Relaxed structures: C2/m NbSb2(20-1) on C2/m TaSb2(20-1)

2 cells of NbSb2(20-1) on 2 of TaSb2(20-1), with [010] along [010]; the film is strained by +0.4% and −1.0% in the plane and +0.4% along its normal. The learned potential PET-MAD placed the film on the substrate, for up to three pairs of terminations. DFT then relaxed up to 6 Å on each side of the interface, with the rest of the substrate held and the rest of the film rigid, and the same atoms of each slab alone.

The slab of C2/m TaSb2(20-1) alone (24 Sb and 12 Ta atoms), relaxed in r2SCAN+rVV10:
36
Lattice="-7.3437 0 0 -1.8359 -7.2341 0 0 0 26.88" pbc="T T F"
Sb -5.513 -0.728 6.816
Sb -1.842 -0.728 6.816
Sb -5.512 -4.779 7.065
Sb -1.84 -4.779 7.065
Ta -7.35 -2.673 7.931
Ta -3.678 -2.673 7.931
Ta -5.511 -7.077 8.994
Ta -1.84 -7.077 8.994
Sb -7.349 -4.996 9.54
Sb -3.677 -4.996 9.54
Sb -5.51 -1.884 9.966
Sb -1.839 -1.884 9.966
Sb -7.344 -0.027 11.908
Sb -3.672 -0.027 11.908
Sb -7.344 -4.155 12.23
Sb -3.672 -4.155 12.23
Ta -5.508 -2.077 12.867
Ta -1.836 -2.077 12.867
Ta -7.344 -6.432 14.014
Ta -3.672 -6.432 14.014
Sb -5.508 -4.354 14.652
Sb -1.836 -4.354 14.652
Sb -7.344 -1.248 14.974
Sb -3.672 -1.248 14.974
Sb -7.349 -6.619 16.931
Sb -3.677 -6.62 16.931
Sb -5.523 -3.507 17.433
Sb -1.851 -3.507 17.433
Ta -7.342 -1.391 17.928
Ta -3.671 -1.391 17.928
Ta -5.523 -5.861 18.988
Ta -1.851 -5.861 18.988
Sb -7.354 -3.764 19.878
Sb -3.682 -3.764 19.878
Sb -5.515 -0.565 20.051
Sb -1.843 -0.565 20.052

The strained slab of C2/m NbSb2(20-1) alone (12 Nb and 24 Sb atoms), relaxed in r2SCAN+rVV10:
36
Lattice="-7.3437 0 0 -1.8359 -7.2341 0 0 0 26.88" pbc="T T F"
Sb -5.487 -5.95 6.877
Sb -1.815 -5.95 6.877
Sb -7.324 -2.794 6.998
Sb -3.652 -2.794 6.998
Nb -5.481 -0.71 7.833
Nb -1.809 -0.71 7.833
Nb -7.331 -5.114 8.959
Nb -3.659 -5.114 8.959
Sb -5.473 -3.016 9.457
Sb -1.801 -3.016 9.457
Sb -5.49 -7.154 9.907
Sb -1.818 -7.154 9.907
Sb -7.332 -5.278 11.904
Sb -3.66 -5.278 11.904
Sb -5.496 -2.172 12.224
Sb -1.824 -2.172 12.224
Nb -7.332 -0.104 12.859
Nb -3.66 -0.104 12.859
Nb -5.496 -4.436 14.023
Nb -1.824 -4.436 14.023
Sb -7.331 -2.368 14.659
Sb -3.66 -2.368 14.659
Sb -7.332 -6.497 14.978
Sb -3.66 -6.497 14.978
Sb -5.492 -4.609 16.958
Sb -1.82 -4.609 16.958
Sb -7.325 -1.504 17.341
Sb -3.654 -1.504 17.341
Nb -7.327 -6.665 17.885
Nb -3.655 -6.665 17.885
Nb -7.324 -3.801 19
Nb -3.652 -3.801 19
Sb -5.491 -1.694 19.811
Sb -1.819 -1.694 19.811
Sb -5.491 -5.791 20.067
Sb -1.819 -5.791 20.067
